Relaxed structures: R-3m PtCoO2(01-12) on P42/mnm SnO2(100)

5 cells of PtCoO2(01-12) on 6 of SnO2(100), with [01-1-1] along [001]; the film is strained by +4.1% and +1.3% in the plane and −1.8% along its normal. The learned potential PET-MAD placed the film on the substrate, for up to three pairs of terminations. DFT then relaxed up to 6 Å on each side of the interface, with the rest of the substrate held and the rest of the film rigid, and the same atoms of each slab alone.

The interface (25 Co, 146 O, 25 Pt and 48 Sn atoms), relaxed in r2SCAN+rVV10:
244
Lattice="6.4097 0 0 0 14.2559 0 0 0 43.2" pbc="T T F"
O 3.204 1.725 6.586
O 6.409 1.725 6.586
O 3.204 6.477 6.586
O 6.409 6.477 6.586
O 3.204 11.229 6.586
O 6.409 11.229 6.586
Sn 1.601 2.321 7.62
Sn 4.806 2.321 7.62
Sn 1.601 7.073 7.62
Sn 4.806 7.073 7.62
Sn 1.601 11.825 7.62
Sn 4.806 11.825 7.62
O 0 3.425 8.479
O 3.205 3.425 8.479
O 0 8.177 8.479
O 3.205 8.177 8.479
O 0 12.929 8.479
O 3.205 12.929 8.479
O 1.601 0.973 9.137
O 4.806 0.973 9.137
O 1.601 5.725 9.137
O 4.806 5.725 9.137
O 1.601 10.477 9.137
O 4.806 10.477 9.137
Sn 3.203 0.005 10.022
Sn 6.408 0.005 10.022
Sn 3.203 4.757 10.022
Sn 6.408 4.757 10.022
Sn 3.203 9.509 10.022
Sn 6.408 9.509 10.022
O 1.601 3.822 10.929
O 4.806 3.822 10.929
O 1.601 8.574 10.929
O 4.806 8.574 10.929
O 1.601 13.326 10.929
O 4.806 13.326 10.929
O 0 1.451 11.481
O 3.205 1.451 11.481
O 0 6.203 11.481
O 3.205 6.203 11.481
O 0 10.955 11.481
O 3.205 10.955 11.481
Sn 1.602 2.376 12.394
Sn 4.807 2.376 12.394
Sn 1.602 7.128 12.394
Sn 4.807 7.128 12.394
Sn 1.602 11.88 12.394
Sn 4.807 11.88 12.394
O 0 3.299 13.317
O 3.205 3.299 13.317
O 0 8.052 13.317
O 3.205 8.052 13.317
O 0 12.803 13.317
O 3.205 12.803 13.317
O 1.602 0.923 13.846
O 4.807 0.923 13.846
O 1.602 5.676 13.846
O 4.807 5.676 13.846
O 1.602 10.427 13.846
O 4.807 10.427 13.846
Sn 0 0 14.77
Sn 3.205 0 14.77
Sn 0 4.752 14.77
Sn 3.205 4.752 14.77
Sn 0 9.504 14.77
Sn 3.205 9.504 14.77
O 1.602 3.828 15.693
O 4.807 3.828 15.693
O 1.602 8.58 15.693
O 4.807 8.58 15.693
O 1.602 13.332 15.693
O 4.807 13.332 15.693
O 0 1.452 16.222
O 3.205 1.452 16.222
O 0 6.204 16.222
O 3.205 6.204 16.222
O 0 10.956 16.222
O 3.205 10.956 16.222
Sn 1.602 2.376 17.146
Sn 4.807 2.376 17.146
Sn 1.602 7.128 17.146
Sn 4.807 7.128 17.146
Sn 1.602 11.88 17.146
Sn 4.807 11.88 17.146
O 0 3.299 18.069
O 3.205 3.299 18.069
O 0 8.052 18.069
O 3.205 8.052 18.069
O 0 12.803 18.069
O 3.205 12.803 18.069
O 1.602 0.923 18.598
O 4.807 0.923 18.598
O 1.602 5.676 18.598
O 4.807 5.676 18.598
O 1.602 10.427 18.598
O 4.807 10.427 18.598
Sn 0 0 19.521
Sn 3.205 0 19.521
Sn 0 4.752 19.521
Sn 3.205 4.752 19.521
Sn 0 9.504 19.521
Sn 3.205 9.504 19.521
O 1.6 8.581 20.389
O 4.808 8.571 20.381
O 1.594 3.827 20.466
O 4.811 3.826 20.457
O 1.595 13.307 20.462
O 4.809 13.31 20.452
O 0.011 6.224 20.924
O 6.403 1.436 21.04
O 3.188 6.165 20.995
O 3.193 1.412 21.068
O 3.2 10.875 21.092
O 6.402 10.897 21.063
Sn 1.586 7.172 21.814
Sn 4.818 7.151 21.798
Sn 1.576 2.4 21.942
Sn 4.814 2.389 21.93
Sn 4.808 11.862 21.946
Sn 1.585 11.867 21.967
O 3.212 8.13 22.639
O 6.398 8.141 22.699
O 3.209 3.36 22.789
O 3.212 12.849 22.788
O 6.379 12.847 22.845
O 6.388 3.379 22.899
O 4.862 5.794 23.276
O 1.534 5.897 23.397
O 1.533 1.06 23.526
O 4.799 1.085 23.562
O 1.563 10.485 23.568
O 4.832 10.497 23.639
Sn 3.188 4.919 24.04
Sn 3.148 0 24.248
Sn 3.203 9.362 24.213
Sn 0.001 4.841 24.386
Sn 6.403 9.269 24.372
Sn 6.385 14.19 24.401
O 1.742 4.055 25.121
O 4.691 8.206 25.064
O 1.712 8.332 25.087
O 1.651 13.225 25.122
O 4.671 13.375 25.229
O 4.633 4.413 25.307
O 6.277 6.255 26.412
O 6.296 0.701 26.483
O 6.278 9.361 26.571
O 6.274 3.48 26.71
O 6.244 12.064 26.652
Co 5.071 7.843 26.902
Co 5.087 13.496 27.035
Pt 1.862 0.734 27.067
Co 5.1 2.109 27.065
Co 5.071 4.888 27.058
Pt 1.8 6.342 27.075
Pt 1.808 9.299 27.115
Co 5.08 10.724 27.079
Pt 1.756 12.092 27.133
Pt 1.775 3.469 27.192
O 3.846 6.388 27.433
O 3.866 0.692 27.484
O 3.854 9.251 27.477
O 3.834 12.109 27.515
O 3.842 3.489 27.559
O 5.514 7.793 28.794
O 5.531 2.095 28.888
O 5.515 4.984 28.882
O 5.528 10.66 28.886
O 5.518 13.526 28.882
Co 4.316 0.683 29.33
Co 4.309 6.397 29.294
Pt 1.089 7.802 29.348
Co 4.322 9.225 29.309
Pt 1.136 10.661 29.335
Co 4.315 12.097 29.339
Pt 1.121 2.111 29.372
Co 4.319 3.535 29.354
Pt 1.099 4.982 29.381
Pt 1.095 13.532 29.385
O 3.115 2.111 29.817
O 3.107 4.966 29.81
O 3.099 7.816 29.796
O 3.123 10.659 29.803
O 3.105 13.52 29.811
O 4.784 6.391 31.146
O 4.785 0.684 31.164
O 4.788 3.539 31.177
O 4.787 9.234 31.152
O 4.786 12.09 31.168
Pt 0.374 0.687 31.631
Co 3.58 2.11 31.631
Pt 0.374 3.538 31.631
Co 3.58 4.961 31.631
Pt 0.374 6.389 31.631
Co 3.58 7.812 31.631
Pt 0.374 9.24 31.631
Co 3.58 10.663 31.631
Pt 0.374 12.091 31.631
Co 3.58 13.514 31.631
O 2.388 0.684 32.105
O 2.388 3.535 32.105
O 2.388 6.386 32.105
O 2.388 9.238 32.105
O 2.388 12.089 32.105
O 4.053 2.109 33.452
O 4.053 4.96 33.452
O 4.053 7.811 33.452
O 4.053 10.663 33.452
O 4.053 13.514 33.452
Co 2.86 0.683 33.941
Pt 6.058 2.109 33.883
Co 2.86 3.534 33.941
Pt 6.058 4.961 33.883
Co 2.86 6.385 33.941
Pt 6.058 7.812 33.883
Co 2.86 9.236 33.941
Pt 6.058 10.663 33.883
Co 2.86 12.087 33.941
Pt 6.058 13.514 33.883
O 1.663 2.108 34.376
O 1.663 4.959 34.376
O 1.663 7.811 34.376
O 1.663 10.662 34.376
O 1.663 13.513 34.376
O 3.297 0.682 35.813
O 3.297 3.534 35.813
O 3.297 6.385 35.813
O 3.297 9.236 35.813
O 3.297 12.087 35.813
Pt 5.347 0.685 36.136
Pt 5.347 3.536 36.136
Pt 5.347 6.387 36.136
Pt 5.347 9.238 36.136
Pt 5.347 12.089 36.136
Co 1.994 2.107 36.18
Co 1.994 4.958 36.18
Co 1.994 7.809 36.18
Co 1.994 10.66 36.18
Co 1.994 13.511 36.18
O 0.868 0.681 36.615
O 0.868 3.532 36.615
O 0.868 6.384 36.615
O 0.868 9.235 36.615
O 0.868 12.086 36.615

The strained slab of R-3m PtCoO2(01-12) alone (25 Co, 50 O and 25 Pt atoms), relaxed in r2SCAN+rVV10:
100
Lattice="6.4097 0 0 0 14.2559 0 0 0 23.04" pbc="T T F"
O 6.289 0.689 6.519
O 6.289 3.54 6.52
O 6.289 6.391 6.52
O 6.289 9.242 6.52
O 6.289 12.094 6.519
Pt 1.807 0.689 7.006
Co 5.171 2.114 6.965
Pt 1.807 3.54 7.006
Co 5.171 4.965 6.965
Pt 1.807 6.391 7.006
Co 5.171 7.817 6.965
Pt 1.807 9.242 7.006
Co 5.171 10.668 6.965
Pt 1.807 12.093 7.006
Co 5.171 13.519 6.965
O 3.871 0.689 7.352
O 3.872 3.54 7.352
O 3.872 6.391 7.352
O 3.872 9.242 7.352
O 3.871 12.093 7.352
O 5.511 2.114 8.775
O 5.511 4.965 8.775
O 5.511 7.817 8.775
O 5.511 10.668 8.775
O 5.511 13.519 8.775
Co 4.3 0.689 9.203
Co 4.3 3.54 9.203
Co 4.3 6.391 9.203
Co 4.3 9.242 9.202
Co 4.3 12.093 9.202
Pt 1.092 2.115 9.259
Pt 1.092 4.966 9.259
Pt 1.092 7.817 9.259
Pt 1.092 10.668 9.259
Pt 1.092 13.519 9.259
O 3.093 2.114 9.691
O 3.093 4.965 9.691
O 3.093 7.816 9.691
O 3.093 10.668 9.691
O 3.093 13.519 9.691
O 4.764 0.689 11.049
O 4.764 3.54 11.05
O 4.764 6.391 11.05
O 4.764 9.242 11.049
O 4.764 12.094 11.049
Pt 0.354 0.691 11.52
Co 3.56 2.113 11.52
Pt 0.354 3.542 11.52
Co 3.56 4.965 11.52
Pt 0.354 6.393 11.52
Co 3.56 7.816 11.52
Pt 0.354 9.244 11.52
Co 3.56 10.667 11.52
Pt 0.354 12.095 11.52
Co 3.56 13.518 11.52
O 2.368 0.688 11.994
O 2.368 3.539 11.994
O 2.368 6.39 11.994
O 2.368 9.241 11.994
O 2.368 12.092 11.994
O 4.033 2.113 13.34
O 4.033 4.964 13.34
O 4.033 7.815 13.34
O 4.033 10.666 13.34
O 4.033 13.518 13.34
Co 2.841 0.686 13.829
Pt 6.038 2.113 13.771
Co 2.841 3.538 13.829
Pt 6.038 4.964 13.771
Co 2.841 6.389 13.829
Pt 6.038 7.816 13.771
Co 2.841 9.24 13.829
Pt 6.038 10.667 13.771
Co 2.841 12.091 13.829
Pt 6.038 13.518 13.771
O 1.643 2.112 14.265
O 1.643 4.963 14.265
O 1.643 7.814 14.265
O 1.643 10.665 14.265
O 1.643 13.517 14.265
O 3.277 0.686 15.702
O 3.277 3.537 15.702
O 3.277 6.389 15.702
O 3.277 9.24 15.702
O 3.277 12.091 15.702
Pt 5.327 0.689 16.024
Pt 5.327 3.54 16.024
Pt 5.327 6.391 16.024
Pt 5.327 9.242 16.024
Pt 5.327 12.093 16.024
Co 1.974 2.111 16.068
Co 1.974 4.962 16.068
Co 1.974 7.813 16.068
Co 1.974 10.664 16.068
Co 1.974 13.515 16.068
O 0.848 0.685 16.504
O 0.848 3.536 16.504
O 0.848 6.387 16.504
O 0.848 9.239 16.504
O 0.848 12.09 16.504
